Relaxed surfaces of SiC (P63mc)

Miller indices refer to the conventional cell with roughly a = 3.1 Å, c = 15.1 Å. A slab's termination, or an adsorbate's site, needn't be the most stable one. Unless it was free, the lattice is the bulk crystal's, which may come from another functional.

A (10-16) slab (72 C and 72 Si atoms), relaxed in r2SCAN with the first 56 atoms held:
144
Lattice="6.157 0 0 0 22.0015 0 0 0 24.7028" pbc="T T F"
C 0 0.865 10.368
C 3.078 0.865 10.368
C 0 8.201 10.37
C 3.078 8.201 10.37
Si 1.539 7.121 10.521
Si 4.618 7.121 10.521
Si 0 18.122 10.521
Si 3.078 18.122 10.521
C 0 3.883 10.975
C 3.078 3.883 10.975
C 1.539 14.883 10.975
C 4.618 14.883 10.975
Si 0 13.808 11.13
Si 3.078 13.808 11.13
Si 0 21.144 11.132
Si 3.078 21.144 11.132
C 1.539 10.574 11.588
C 4.618 10.574 11.588
C 1.539 17.909 11.59
C 4.618 17.909 11.59
Si 0 2.161 11.74
Si 3.078 2.161 11.74
Si 0 9.497 11.742
Si 3.078 9.497 11.742
C 1.539 6.262 12.2
C 4.618 6.262 12.2
C 1.539 20.928 12.198
C 4.618 20.928 12.198
Si 0 5.183 12.351
Si 3.078 5.183 12.351
Si 1.539 16.184 12.351
Si 4.618 16.184 12.351
C 1.539 1.944 12.805
C 4.618 1.944 12.805
C 0 12.945 12.805
C 3.078 12.945 12.805
Si 1.539 11.87 12.961
Si 4.618 11.87 12.961
Si 1.539 19.206 12.963
Si 4.618 19.206 12.963
C 0 8.635 13.419
C 3.078 8.635 13.419
C 0 15.971 13.421
C 3.078 15.971 13.421
Si 1.539 0.223 13.571
Si 4.618 0.223 13.571
Si 1.539 7.559 13.573
Si 4.618 7.559 13.573
C 0 4.324 14.031
C 3.078 4.324 14.031
C 0 18.99 14.029
C 3.078 18.99 14.029
Si 1.539 3.244 14.182
Si 4.618 3.244 14.182
Si 0 14.245 14.182
Si 3.078 14.245 14.182
Si 3.08 0.639 7.026
Si 6.155 0.639 7.026
C 1.539 18.756 7.383
C 4.618 18.751 7.381
Si 3.09 3.174 7.577
Si 6.145 3.173 7.577
C 3.932 7.594 7.577
C 5.303 7.594 7.577
Si 0.001 17.981 7.742
Si 3.078 17.981 7.742
C 1.539 21.943 7.84
C 4.618 21.929 7.837
C 1.539 14.409 7.947
C 4.618 14.406 7.96
Si 3.177 5.875 8.084
Si 6.058 5.875 8.084
Si 0.002 13.596 8.3
Si 3.077 13.596 8.3
C 4.618 2.826 8.623
C 1.539 2.864 8.609
Si 3.174 9.088 8.604
Si 6.061 9.088 8.604
C 1.539 9.942 8.563
C 4.618 10.167 8.616
Si 1.539 20.138 8.583
Si 4.618 20.132 8.58
C 1.539 5.845 9.06
C 0.001 16.79 9.143
C 3.078 16.79 9.143
Si 1.539 15.723 9.243
Si 4.618 15.726 9.243
Si 1.539 1.147 9.334
Si 4.618 1.12 9.332
C 4.618 5.68 9.26
C 0.016 12.46 9.742
C 3.063 12.46 9.742
C 0 19.908 9.703
C 3.079 19.908 9.703
Si 1.539 11.344 9.83
Si 1.539 4.145 9.936
Si 4.618 11.424 9.877
Si 4.618 4.054 9.997
C 0 0.001 14.64
C 3.079 0 14.641
C 1.539 11.058 14.744
C 4.618 11.059 14.747
Si 0 17.216 14.837
Si 3.079 17.217 14.839
Si 0 9.961 14.886
Si 3.079 9.961 14.885
C 1.539 14.055 15.126
C 4.618 14.055 15.126
C 1.539 6.657 15.276
C 4.618 6.658 15.28
Si 0 20.259 15.412
Si 3.079 20.256 15.414
Si -0.001 5.614 15.461
Si 3.079 5.614 15.461
C 1.539 2.348 15.89
C 4.618 2.348 15.889
C 1.538 16.952 15.961
C 4.619 16.952 15.962
Si 0 1.297 16.061
Si 3.078 1.297 16.061
Si 1.539 12.435 16.083
Si 4.618 12.435 16.085
Si 1.539 8.151 16.362
Si 4.618 8.151 16.364
C 0 9.012 16.476
C 3.078 9.012 16.477
C 1.538 19.995 16.496
C 4.619 19.995 16.497
Si 1.539 15.146 16.636
Si 4.618 15.146 16.637
Si 1.539 3.845 16.969
Si 4.618 3.845 16.969
C 0 12.974 17.039
C 3.078 12.974 17.039
C 0 4.708 17.079
C 3.078 4.708 17.079
C 0 14.312 17.326
C 3.078 14.312 17.325
Si 1.511 18.27 17.337
Si 4.646 18.27 17.337
Si 1.539 21.516 17.542
Si 4.618 21.516 17.542
C 0 0.379 17.672
C 3.079 0.377 17.67

A (10-14) slab (60 C and 60 Si atoms), relaxed in r2SCAN with the first 40 atoms held:
120
Lattice="6.157 0 0 0 18.4908 0 0 0 24.6126" pbc="T T F"
C 1.539 5.149 10.493
C 4.618 5.149 10.493
Si 0 4.125 10.857
Si 3.078 4.125 10.857
C 0 7.715 11.216
C 3.078 7.715 11.216
C 0 10.803 11.22
C 3.078 10.803 11.22
C 0 13.882 11.219
C 3.078 13.882 11.219
C 0 16.96 11.216
C 3.078 16.96 11.216
Si 1.539 6.692 11.581
Si 4.618 6.692 11.581
C 1.539 1.045 11.946
C 4.618 1.045 11.946
Si 0 0.016 12.308
Si 3.078 0.016 12.308
Si 0 9.262 12.308
Si 3.078 9.262 12.308
Si 0 12.345 12.309
Si 3.078 12.345 12.309
Si 0 15.425 12.307
Si 3.078 15.425 12.307
C 0 3.612 12.671
C 3.078 3.612 12.671
Si 1.539 2.587 13.035
Si 4.618 2.587 13.035
C 1.539 6.177 13.394
C 4.618 6.177 13.394
C 1.539 9.265 13.398
C 4.618 9.265 13.398
C 1.539 12.345 13.397
C 4.618 12.345 13.397
C 1.539 15.423 13.394
C 4.618 15.423 13.394
Si 0 5.154 13.759
Si 3.078 5.154 13.759
C 0 17.998 14.124
C 3.078 17.998 14.124
C 3.087 10.808 6.942
C 6.148 10.808 6.942
C 3.928 14.047 7.116
C 5.307 14.047 7.116
Si 4.618 10.081 7.424
Si 1.539 10.142 7.45
C 1.539 4.051 7.635
C 4.618 4.055 7.636
Si 3.168 12.397 7.843
Si 6.067 12.397 7.843
Si 3.173 15.566 8.013
Si 6.062 15.566 8.013
Si 3.1 18.062 7.995
Si 6.136 18.062 7.995
Si 3.079 3.362 8.105
Si 6.156 3.362 8.105
C 0.001 6.642 8.398
C 3.078 6.642 8.398
Si 1.539 5.691 8.516
Si 4.618 5.692 8.522
C 1.539 12.423 8.908
C 1.539 9.218 9.043
C 4.618 9.205 9.046
C 1.539 15.389 8.971
C 1.539 18.455 8.978
C 4.618 18.469 9.025
C 4.618 12.322 9.089
C 4.618 15.486 9.207
Si 0.001 8.175 9.362
Si 3.077 8.175 9.362
C 0.002 2.517 9.769
C 3.077 2.517 9.769
Si 1.539 1.522 10.091
Si 4.618 1.534 10.097
Si 1.539 10.816 10.097
Si 4.618 10.78 10.14
Si 1.539 13.875 10.091
Si 4.618 13.87 10.147
Si 1.539 16.924 10.11
Si 4.618 16.985 10.201
Si 1.539 10.797 14.395
Si 4.618 10.797 14.396
Si 1.539 7.755 14.542
Si 4.618 7.754 14.543
Si 1.539 13.842 14.515
Si 4.618 13.842 14.517
Si 1.539 16.963 14.471
Si 4.618 16.963 14.473
C 1.539 2.064 14.87
C 4.618 2.064 14.87
Si 0 1.044 15.273
Si 3.079 1.044 15.273
C 0 10.804 15.379
C 3.078 10.804 15.379
Si 1.539 3.698 15.684
Si 4.618 3.697 15.684
C 0 4.662 15.664
C 3.079 4.662 15.664
C 0 7.781 15.682
C 3.079 7.781 15.682
C 0 13.806 15.666
C 3.078 13.806 15.666
C 1.539 16.409 16.385
C 4.618 16.408 16.386
Si 0 15.407 16.63
Si 3.078 15.407 16.63
Si 0 9.435 16.667
Si 3.079 9.435 16.667
Si 0 12.151 16.674
Si 3.079 12.151 16.674
Si 3.08 6.264 16.861
Si 6.156 6.264 16.861
C 0 0.502 17.035
C 3.079 0.502 17.035
Si 1.539 18.131 17.086
Si 4.618 18.131 17.087
C 1.539 10.115 17.479
C 4.618 10.115 17.479
C 1.539 11.503 17.49
C 4.618 11.503 17.49

A (10-14) slab (60 C and 60 Si atoms), relaxed in r2SCAN with the first 48 atoms held:
120
Lattice="6.157 0 0 0 18.4908 0 0 0 24.2485" pbc="T T F"
Si 0 8.229 10.127
Si 3.078 8.229 10.127
C 0 2.582 10.492
C 3.078 2.582 10.492
Si 1.539 1.554 10.853
Si 4.618 1.554 10.853
Si 1.539 10.799 10.853
Si 4.618 10.799 10.853
Si 1.539 13.883 10.854
Si 4.618 13.883 10.854
Si 1.539 16.962 10.853
Si 4.618 16.962 10.853
C 1.539 5.149 11.216
C 4.618 5.149 11.216
Si 0 4.125 11.58
Si 3.078 4.125 11.58
C 0 7.715 11.939
C 3.078 7.715 11.939
C 0 10.803 11.944
C 3.078 10.803 11.944
C 0 13.882 11.942
C 3.078 13.882 11.942
C 0 16.96 11.939
C 3.078 16.96 11.939
Si 1.539 6.692 12.305
Si 4.618 6.692 12.305
C 1.539 1.045 12.67
C 4.618 1.045 12.67
Si 0 0.016 13.031
Si 3.078 0.016 13.031
Si 0 9.262 13.031
Si 3.078 9.262 13.031
Si 0 12.345 13.032
Si 3.078 12.345 13.032
Si 0 15.425 13.031
Si 3.078 15.425 13.031
C 0 3.612 13.394
C 3.078 3.612 13.394
Si 1.539 2.587 13.758
Si 4.618 2.587 13.758
C 1.539 6.177 14.117
C 4.618 6.177 14.117
C 1.539 9.265 14.122
C 4.618 9.265 14.122
C 1.539 12.345 14.12
C 4.618 12.345 14.12
C 1.539 15.423 14.117
C 4.618 15.423 14.117
C 1.539 8.157 6.929
C 4.618 8.171 6.881
Si 3.087 7.463 7.399
Si 6.148 7.463 7.399
Si 4.618 9.799 7.741
C 0.016 10.732 7.745
C 3.062 10.732 7.745
C 0.86 13.881 7.811
C 2.218 13.881 7.811
C 3.926 16.974 7.818
C 5.309 16.974 7.818
C 0.85 1.57 7.882
C 2.229 1.57 7.882
Si 1.539 9.75 7.876
C 4.618 3.99 8.373
C 1.539 4.235 8.411
Si 0.005 0.022 8.638
Si 3.073 0.022 8.638
Si 0.095 3.178 8.582
Si 2.984 3.178 8.582
Si 3.081 15.422 8.609
Si 6.155 15.422 8.609
Si 0.07 12.283 8.661
Si 3.008 12.283 8.661
C 3.103 6.656 9.053
C 6.133 6.656 9.053
Si 4.618 5.581 9.34
Si 1.539 5.699 9.383
C 4.618 12.401 9.699
C 4.618 0.094 9.774
C 1.539 9.232 9.784
C 4.618 9.268 9.77
C 1.539 12.314 9.849
C 4.618 15.334 9.759
C 1.539 15.508 9.76
C 1.539 18.387 9.777
Si 0.001 5.177 14.449
Si 3.077 5.177 14.449
C 0 17.987 14.849
C 3.079 17.987 14.849
Si 1.539 7.743 15.221
Si 4.618 7.73 15.211
Si 1.539 10.797 15.212
Si 4.618 10.812 15.206
Si 1.539 13.867 15.213
Si 4.618 13.863 15.224
Si 1.539 16.965 15.242
Si 4.618 16.962 15.239
C 1.539 2.034 15.679
C 4.618 2.043 15.685
Si 3.08 1.025 15.86
Si 6.155 1.025 15.86
C 0.003 4.666 16.347
C 3.076 4.666 16.347
C 3.08 7.719 16.287
C 6.156 7.719 16.287
C 3.08 10.808 16.287
C 6.156 10.808 16.287
C 0.002 13.865 16.335
C 3.076 13.865 16.335
Si 1.539 3.731 16.382
Si 4.618 3.736 16.416
C 4.618 16.448 17.019
C 1.539 16.454 17.023
Si 0.002 15.56 17.057
Si 3.077 15.56 17.057
Si 3.266 9.268 17.382
Si 5.969 9.268 17.382
Si 0.064 6.273 17.531
Si 3.015 6.273 17.531
Si 0.107 12.302 17.457
Si 2.972 12.302 17.457

A (21-31) slab (66 C and 66 Si atoms), relaxed in r2SCAN with the first 51 atoms held:
132
Lattice="8.1449 0 0 2.9089 15.1394 0 0 0 24.7797" pbc="T T F"
Si 2.909 4.773 10.379
C 9.308 10.448 10.421
Si 7.563 14.867 10.379
Si 9.308 12.331 10.546
C 2.909 7.916 10.589
Si 2.909 9.8 10.714
C 6.4 0.335 10.756
C 4.654 5.374 10.756
Si 6.4 2.219 10.882
Si 4.654 7.264 10.882
C 8.145 2.822 11.259
C 4.654 12.91 11.258
Si 8.145 4.706 11.384
C 6.4 10.381 11.426
Si 4.654 14.8 11.384
C 8.145 7.849 11.594
Si 6.4 12.264 11.552
Si 8.145 9.733 11.72
C 3.491 0.268 11.762
C 1.745 5.307 11.761
Si 3.491 2.152 11.887
Si 1.745 7.197 11.887
C 5.236 2.755 12.264
C 9.89 12.843 12.264
Si 5.236 4.639 12.39
C 3.491 10.313 12.432
Si 9.89 14.733 12.39
C 5.236 7.782 12.599
Si 3.491 12.197 12.557
Si 5.236 9.666 12.725
C 0.582 0.201 12.767
C 6.981 5.24 12.766
Si 0.582 2.085 12.893
Si 6.981 7.13 12.893
C 2.327 2.688 13.269
C 6.981 12.776 13.269
Si 2.327 4.572 13.395
C 8.727 10.246 13.437
Si 6.981 14.666 13.395
C 2.327 7.715 13.605
Si 8.727 12.13 13.563
Si 2.327 9.599 13.73
C 5.818 0.134 13.772
C 4.072 5.173 13.772
Si 5.818 2.018 13.898
Si 4.072 7.062 13.898
C 7.563 2.621 14.275
C 4.072 12.709 14.275
Si 7.563 4.505 14.401
C 5.818 10.179 14.443
Si 4.072 14.599 14.401
Si 1.928 2.101 7.159
C 3.432 3.074 7.265
C 8.191 13.249 7.339
C 9.918 10.676 7.421
Si 3.618 4.812 7.586
C 3.509 8.159 7.578
Si 8.296 14.95 7.627
C 6.991 0.588 7.715
Si 9.689 12.386 7.727
C 5.182 5.622 7.792
Si 3.268 9.887 7.896
Si 7.055 2.278 8.109
C 8.708 3.063 8.147
Si 4.994 7.362 8.078
C 5.25 13.227 8.301
Si 6.912 12.464 8.43
Si 5.254 15.003 8.392
Si 8.783 4.872 8.54
Si 8.662 9.88 8.54
C 7.003 10.637 8.484
C 8.734 8.036 8.588
C 4.08 0.512 8.723
C 2.317 5.536 8.685
Si 4.106 2.36 8.816
Si 2.283 7.448 8.771
C 5.821 3.005 9.239
C 10.506 13.077 9.242
Si 5.824 4.877 9.34
Si 10.483 14.949 9.321
C 4.11 10.549 9.405
Si 4.109 12.441 9.479
C 5.849 7.989 9.587
C 1.153 0.443 9.75
Si 5.851 9.893 9.658
C 7.559 5.457 9.753
Si 7.606 7.37 9.817
Si 1.19 2.286 9.925
C 2.929 2.898 10.244
C 7.563 12.991 10.269
Si 5.808 12.09 14.55
C 2.91 0.056 14.7
C 7.565 7.631 14.654
Si 7.553 9.517 14.691
C 1.18 5.018 14.826
Si 2.889 1.902 14.884
Si 9.312 6.923 14.898
C 4.614 2.56 15.296
C 9.314 12.665 15.292
Si 4.631 4.427 15.437
Si 9.244 14.556 15.44
C 2.922 10.176 15.487
C 8.05 0.013 15.704
C 4.652 7.607 15.65
Si 2.926 12.101 15.659
C 6.361 5.057 15.807
Si 4.649 9.491 15.808
Si 8.124 1.85 15.932
Si 6.379 6.924 15.993
C 1.783 2.125 16.4
Si 8.066 11.993 16.406
C 6.404 12.739 16.407
Si 6.381 14.739 16.442
Si 1.831 4.154 16.634
Si 9.863 9.392 16.61
C 8.184 10.153 16.626
Si 5.461 1.699 16.71
C 3.46 4.98 16.733
Si 3.429 6.713 16.704
C 1.787 7.557 16.753
C 8.123 15.095 16.766
Si 7.173 4.166 17.213
Si 3.749 14.608 17.17
C 2.162 0.72 17.293
C 6.969 2.429 17.264
Si 5.098 11.85 17.346
C 3.603 12.783 17.278
Si 6.81 9.258 17.528
C 5.244 10.073 17.462
C 7 7.511 17.644
C 8.69 4.937 17.728
Si 8.568 6.676 17.66

A (10-16) slab (72 C and 72 Si atoms), relaxed in r2SCAN with the first 56 atoms held:
144
Lattice="6.157 0 0 0 22.0015 0 0 0 24.247" pbc="T T F"
Si 1.539 0.223 10.063
Si 4.618 0.223 10.063
Si 1.539 7.559 10.065
Si 4.618 7.559 10.065
C 0 4.324 10.523
C 3.078 4.324 10.523
C 0 18.99 10.521
C 3.078 18.99 10.521
Si 1.539 3.244 10.674
Si 4.618 3.244 10.674
Si 0 14.245 10.674
Si 3.078 14.245 10.674
C 0 0.006 11.128
C 3.078 0.006 11.128
C 1.539 11.007 11.128
C 4.618 11.007 11.128
Si 0 9.931 11.283
Si 3.078 9.931 11.283
Si 0 17.267 11.285
Si 3.078 17.267 11.285
C 1.539 6.697 11.741
C 4.618 6.697 11.741
C 1.539 14.033 11.743
C 4.618 14.033 11.743
Si 0 5.62 11.896
Si 3.078 5.62 11.896
Si 0 20.286 11.894
Si 3.078 20.286 11.894
C 1.539 2.386 12.354
C 4.618 2.386 12.354
C 1.539 17.051 12.351
C 4.618 17.051 12.351
Si 0 1.306 12.505
Si 3.078 1.306 12.505
Si 1.539 12.307 12.505
Si 4.618 12.307 12.505
C 0 9.068 12.958
C 3.078 9.068 12.958
C 1.539 20.069 12.958
C 4.618 20.069 12.958
Si 1.539 7.993 13.114
Si 4.618 7.993 13.114
Si 1.539 15.329 13.116
Si 4.618 15.329 13.116
C 0 4.758 13.572
C 3.078 4.758 13.572
C 0 12.094 13.574
C 3.078 12.094 13.574
Si 1.539 3.682 13.726
Si 4.618 3.682 13.726
Si 1.539 18.348 13.724
Si 4.618 18.348 13.724
C 0 0.447 14.184
C 3.078 0.447 14.184
C 0 15.113 14.182
C 3.078 15.113 14.182
C 3.085 8.158 6.868
C 6.151 8.158 6.867
C 0.847 0.663 7.082
C 2.232 0.663 7.082
Si 1.539 7.421 7.237
Si 4.618 7.372 7.197
Si 0.015 18.591 7.159
Si 3.064 18.593 7.166
C 1.539 14.839 7.542
C 4.618 14.847 7.547
Si 0.087 20.999 7.656
Si 2.991 21 7.657
C 0.849 3.812 7.756
C 2.23 3.812 7.755
Si 3.079 14.067 7.902
Si 6.156 14.068 7.903
C 1.539 17.964 8.033
C 4.618 17.991 8.008
Si 3.084 9.553 8.093
Si 6.152 9.558 8.083
Si 0.157 2.092 8.182
Si 2.922 2.092 8.181
C 1.54 10.505 8.176
C 4.617 10.516 8.173
C 4.618 6.105 8.559
C 4.618 20.995 8.639
C 1.539 6.313 8.707
Si 0.077 5.191 8.809
Si 3.001 5.192 8.81
Si 1.539 16.205 8.754
Si 4.618 16.219 8.755
C 1.539 20.835 8.829
C 4.618 1.958 9.132
C 0 12.896 9.309
C 3.079 12.896 9.309
C 1.54 1.884 9.429
Si 1.539 11.823 9.421
Si 4.618 11.824 9.424
Si 4.618 19.247 9.446
Si 1.539 19.167 9.513
C 3.083 8.626 9.913
C 6.153 8.628 9.913
C 0 16.011 9.874
C 3.079 16.012 9.875
Si 1.54 21.384 14.322
Si 4.617 21.383 14.322
Si 0 10.276 14.411
Si 3.078 10.276 14.425
C 1.539 7.072 14.633
C 4.618 7.071 14.632
Si 0 6.115 14.808
Si 3.078 6.115 14.808
C 0 18.121 14.795
C 3.078 18.139 14.775
Si 3.078 13.364 14.944
Si 0 13.375 14.952
C 1.54 3.006 15.521
C 4.617 3.001 15.516
C 1.537 9.953 15.554
C 4.62 9.953 15.553
Si 0 16.364 15.616
Si 3.078 16.44 15.623
Si 0.001 1.88 15.69
Si 3.077 1.881 15.696
Si 0 19.534 15.921
C 1.508 13.064 16.038
C 4.649 13.065 16.038
C 1.548 20.451 16.117
C 4.609 20.45 16.118
Si 1.538 8.046 16.224
Si 4.619 8.046 16.223
Si 3.078 19.349 16.203
C 1.53 16.133 16.56
C 4.627 16.134 16.559
Si 1.539 4.595 16.689
Si 4.618 4.594 16.687
C 0 5.7 16.699
C 3.078 5.701 16.698
C -0.001 7.201 16.891
C 3.079 7.202 16.89
Si 1.413 11.336 16.879
Si 4.743 11.336 16.879
Si 1.538 0.013 17.121
Si 4.619 0.013 17.12
Si 1.923 14.515 17.139
Si 4.234 14.516 17.139
C 0 0.861 17.221
C 3.078 0.857 17.223

A (10-15) slab (36 C and 36 Si atoms), relaxed in r2SCAN with the first 26 atoms held:
72
Lattice="3.0785 0 0 1.5392 20.1465 0 0 0 25.711" pbc="T T F"
C 1.539 3.903 10.858
C 1.539 17.331 10.855
Si 3.078 2.845 11.11
Si 1.539 9.559 11.108
Si 1.539 12.624 11.443
Si 1.539 15.686 11.774
C 3.078 6.375 11.855
C 3.078 19.812 11.859
Si 1.539 5.319 12.107
Si 1.539 18.75 12.108
C 3.078 9.445 12.193
C 3.078 12.506 12.524
C 3.078 2.139 12.857
C 3.078 15.567 12.854
Si 1.539 1.081 13.109
Si 3.078 7.795 13.107
Si 3.078 10.86 13.442
Si 3.078 13.922 13.773
C 1.539 4.611 13.854
C 1.539 18.048 13.858
Si 3.078 3.555 14.106
Si 3.078 16.986 14.107
C 1.539 7.681 14.192
C 1.539 10.742 14.523
C 1.539 0.375 14.856
C 1.539 13.802 14.853
C 1.539 7.404 6.899
Si 3.079 6.652 7.304
Si 1.541 13.697 7.304
Si 1.537 16.219 7.54
Si 1.541 18.935 7.664
C 1.539 3.132 7.902
Si 1.539 8.917 7.969
C 3.079 9.879 7.977
C 3.08 13.05 8.136
Si 3.079 2.339 8.26
C 3.076 16.039 8.625
C 3.079 5.631 8.845
C 3.08 19.039 8.81
Si 1.539 4.589 9.045
Si 3.079 11.316 9.067
Si 3.078 14.422 9.503
C 3.079 1.36 9.847
Si 3.078 17.461 9.799
C 1.539 8.151 9.861
Si 1.539 0.321 10.062
Si 3.079 7.106 10.104
C 1.539 11.255 10.182
C 1.539 14.268 10.559
Si 1.539 19.492 15.083
Si 1.539 5.979 15.223
Si 1.539 9.083 15.361
C 3.078 2.797 15.718
Si 1.539 12.097 15.825
C 3.079 16.382 15.93
Si 1.539 1.852 15.99
Si 1.539 15.266 16.189
C 3.078 8.933 16.35
C 3.078 5.795 16.447
Si 3.079 17.968 16.944
C 3.078 11.897 16.991
C 1.539 18.991 17.031
Si 3.078 3.93 17.223
Si 3.078 7.418 17.512
Si 3.078 10.139 17.782
Si 3.079 13.558 17.826
C 1.539 14.438 17.833
C 1.539 1.639 17.883
C 1.539 3.149 17.953
Si 3.078 0.545 18.148
C 1.539 8.029 18.379
C 1.539 9.407 18.526

A (10-17) slab (42 C and 42 Si atoms), relaxed in r2SCAN with the first 31 atoms held:
84
Lattice="3.0785 0 0 1.5392 24.0098 0 0 0 25.6656" pbc="T T F"
Si 1.539 15.718 11.052
Si 3.078 23.721 11.051
Si 1.539 11.37 11.331
C 3.078 12.454 11.258
C 1.539 20.461 11.261
C 3.078 8.11 11.541
Si 1.539 7.025 11.613
C 3.078 3.765 11.822
Si 1.539 2.677 11.891
Si 1.539 18.685 11.892
C 3.078 15.425 12.102
C 1.539 23.423 12.096
Si 3.078 13.646 12.729
Si 1.539 21.648 12.729
C 1.539 10.382 12.935
C 3.078 18.388 12.938
Si 3.078 9.298 13.008
C 1.539 6.038 13.218
Si 3.078 4.953 13.29
C 1.539 1.693 13.5
Si 3.078 0.605 13.568
Si 3.078 16.612 13.569
C 1.539 13.352 13.779
C 3.078 21.351 13.774
Si 1.539 11.573 14.407
Si 3.078 19.576 14.406
C 3.078 8.31 14.612
C 1.539 16.316 14.616
Si 1.539 7.226 14.686
C 3.078 3.966 14.895
Si 1.539 2.881 14.967
C 1.539 21.706 7.071
Si 1.539 1.563 7.197
Si 1.539 4.051 7.752
C 3.078 0.736 7.855
Si 1.539 20.17 7.884
C 3.078 16.541 7.967
C 3.078 12.203 8.208
Si 1.539 15.741 8.258
Si 1.539 22.896 8.431
C 3.078 7.748 8.484
Si 1.539 11.365 8.486
Si 1.539 6.827 8.586
C 3.078 19.561 8.708
C 3.078 3.597 8.804
Si 3.078 17.78 9.32
Si 3.078 1.862 9.447
C 3.078 22.614 9.546
Si 3.078 13.413 9.599
C 1.539 14.478 9.587
Si 3.078 9.014 9.84
C 1.539 10.104 9.826
C 1.539 5.801 10.181
Si 3.078 20.827 10.205
Si 3.078 4.769 10.261
C 1.539 1.485 10.44
C 1.539 17.514 10.405
Si 1.539 14.55 15.155
Si 3.078 22.547 15.238
C 1.539 23.63 15.181
C 3.078 11.304 15.52
C 1.539 19.241 15.479
Si 3.078 9.515 16.148
C 3.078 14.276 16.104
Si 1.539 17.425 16.133
C 1.539 6.206 16.283
Si 3.078 5.151 16.43
C 1.539 1.847 16.595
Si 3.078 0.799 16.704
Si 3.078 12.578 16.924
C 3.078 21.511 16.88
C 1.539 9.073 16.996
Si 1.539 20.448 16.976
C 3.078 17.036 17.251
Si 1.539 7.449 17.746
Si 3.078 15.185 17.725
Si 1.539 3.259 17.787
C 1.539 13.014 17.919
C 3.078 4.1 17.95
Si 3.078 22.928 18.066
C 1.539 23.776 18.244
C 1.539 14.322 18.34
Si 3.078 18.527 18.352
C 1.539 19.385 18.5

A (21-31) slab (66 C and 66 Si atoms), relaxed in r2SCAN with the first 48 atoms held:
132
Lattice="8.1449 0 0 2.9089 15.1394 0 0 0 24.4033" pbc="T T F"
C 2.909 7.916 10.212
Si 2.909 9.8 10.338
C 6.4 0.335 10.38
C 4.654 5.374 10.379
Si 6.4 2.219 10.505
Si 4.654 7.264 10.505
C 8.145 2.822 10.882
C 4.654 12.91 10.882
Si 8.145 4.706 11.008
C 6.4 10.381 11.05
Si 4.654 14.8 11.008
C 8.145 7.849 11.217
Si 6.4 12.264 11.175
Si 8.145 9.733 11.343
C 3.491 0.268 11.385
C 1.745 5.307 11.384
Si 3.491 2.152 11.511
Si 1.745 7.197 11.511
C 5.236 2.755 11.887
C 9.89 12.843 11.887
Si 5.236 4.639 12.013
Si 9.89 14.733 12.013
C 3.491 10.313 12.055
C 5.236 7.782 12.223
Si 3.491 12.197 12.181
Si 5.236 9.666 12.348
C 0.582 0.201 12.39
C 6.981 5.24 12.39
Si 0.582 2.085 12.516
Si 6.981 7.13 12.516
C 2.327 2.688 12.893
C 6.981 12.776 12.893
Si 2.327 4.572 13.019
Si 6.981 14.666 13.019
C 8.727 10.246 13.061
C 2.327 7.715 13.228
Si 8.727 12.13 13.186
C 5.818 0.134 13.396
C 4.072 5.173 13.395
Si 2.327 9.599 13.354
Si 5.818 2.018 13.522
Si 4.072 7.062 13.521
C 7.563 2.621 13.898
C 4.072 12.709 13.898
Si 7.563 4.505 14.024
Si 4.072 14.599 14.024
C 5.818 10.179 14.066
Si 5.818 12.063 14.192
C 3.341 3.161 6.925
C 9.916 10.677 7.045
C 8.189 13.25 6.968
Si 3.589 4.885 7.236
C 3.504 8.157 7.204
Si 9.688 12.385 7.349
Si 8.3 14.954 7.254
C 6.994 0.587 7.354
C 5.197 5.642 7.406
Si 3.261 9.879 7.517
Si 7.133 2.289 7.728
Si 5.004 7.373 7.691
C 0.6 3.096 7.883
C 5.261 13.163 7.963
C 7.01 10.622 8.118
Si 6.935 12.437 8.054
Si 8.799 4.845 8.227
C 8.728 8.045 8.211
Si 8.666 9.867 8.16
Si 5.314 14.868 8.205
C 4.059 0.517 8.331
Si 4.032 2.38 8.431
C 2.3 5.569 8.358
Si 2.271 7.46 8.405
C 5.812 2.992 8.817
Si 5.82 4.868 8.949
C 10.5 13.064 8.871
Si 10.482 14.94 8.936
C 4.103 10.535 9.033
Si 4.087 12.407 9.127
C 5.845 7.994 9.214
Si 5.846 9.884 9.286
C 1.156 0.442 9.363
C 7.545 5.478 9.381
Si 7.602 7.378 9.438
Si 1.196 2.31 9.484
C 2.919 2.902 9.89
C 7.562 12.974 9.892
Si 2.925 4.779 10.026
Si 7.574 14.838 10.016
C 9.309 10.439 10.053
Si 9.288 12.303 10.168
C 7.557 7.646 14.279
Si 7.547 9.518 14.304
C 2.901 0.041 14.406
C 1.162 5.098 14.405
Si 2.904 1.936 14.505
Si 9.299 6.964 14.491
C 4.632 2.55 14.883
C 9.328 12.664 14.899
Si 4.636 4.415 15.049
C 2.924 10.144 15.089
Si 9.281 14.563 15.067
Si 2.912 12.043 15.231
C 4.666 7.616 15.26
C 8.121 0.022 15.418
C 6.36 5.056 15.43
Si 4.658 9.477 15.421
Si 8.105 1.896 15.635
Si 6.382 6.919 15.616
C 1.746 2.509 15.959
C 6.413 12.59 15.972
Si 1.775 4.373 16.103
Si 8.115 11.981 16.053
Si 6.454 14.48 16.112
Si 9.86 9.373 16.198
C 3.461 5.027 16.319
Si 3.449 6.749 16.322
C 8.208 10.142 16.268
C 1.793 7.565 16.38
C 8.145 15.035 16.381
Si 5.225 1.724 16.521
Si 3.745 14.371 16.833
C 6.877 2.428 16.934
Si 7.144 4.16 16.857
C 3.539 12.613 16.869
Si 5.091 11.779 16.966
C 5.234 10.019 17.096
Si 2.818 1.659 17.245
Si 6.819 9.248 17.15
C 8.671 4.973 17.317
Si 8.561 6.701 17.291
C 6.99 7.511 17.273
C 5.269 15.088 17.407
